Relaxed crystal structures

Ca2Ir2Cd (Immm), relaxed in r2SCAN:
{"group": "Immm", "cell": {"a": 4.519, "b": 5.524, "c": 8.725}, "sites": [["Ca", "4i", 0, 0, 0.3], ["Ir", "4g", 0, 0.2766, 0], ["Cd", "2b", 0, 0.5, 0.5]]}

Zr2Ir2Cd (Immm), relaxed in r2SCAN:
{"group": "Immm", "cell": {"a": 4.476, "b": 5.705, "c": 7.399}, "sites": [["Zr", "4i", 0, 0, 0.3003], ["Ir", "4g", 0, 0.272, 0], ["Cd", "2b", 0, 0.5, 0.5]]}

Lu2Ir2Ga (Immm), relaxed in r2SCAN:
{"group": "Immm", "cell": {"a": 4.083, "b": 5.739, "c": 8.167}, "sites": [["Lu", "4i", 0, 0, 0.3011], ["Ir", "4g", 0, 0.263, 0], ["Ga", "2b", 0, 0.5, 0.5]]}

Ca2Ir2Zn (Immm), no spin, relaxed in r2SCAN:
{"group": "Immm", "cell": {"a": 4.307, "b": 5.296, "c": 8.954}, "sites": [["Ca", "4i", 0, 0, 0.3034], ["Ir", "4g", 0, 0.2644, 0], ["Zn", "2b", 0, 0.5, 0.5]]}

Lu2Ir2Al (Immm), relaxed in r2SCAN:
{"group": "Immm", "cell": {"a": 4.044, "b": 5.747, "c": 8.239}, "sites": [["Lu", "4i", 0, 0, 0.3016], ["Ir", "4g", 0, 0.2604, 0], ["Al", "2b", 0, 0.5, 0.5]]}

Ca2MgIr2 (Immm), no spin, relaxed in r2SCAN:
{"group": "Immm", "cell": {"a": 4.344, "b": 5.581, "c": 8.821}, "sites": [["Ca", "4i", 0, 0, 0.3002], ["Mg", "2b", 0, 0.5, 0.5], ["Ir", "4g", 0, 0.2737, 0]]}
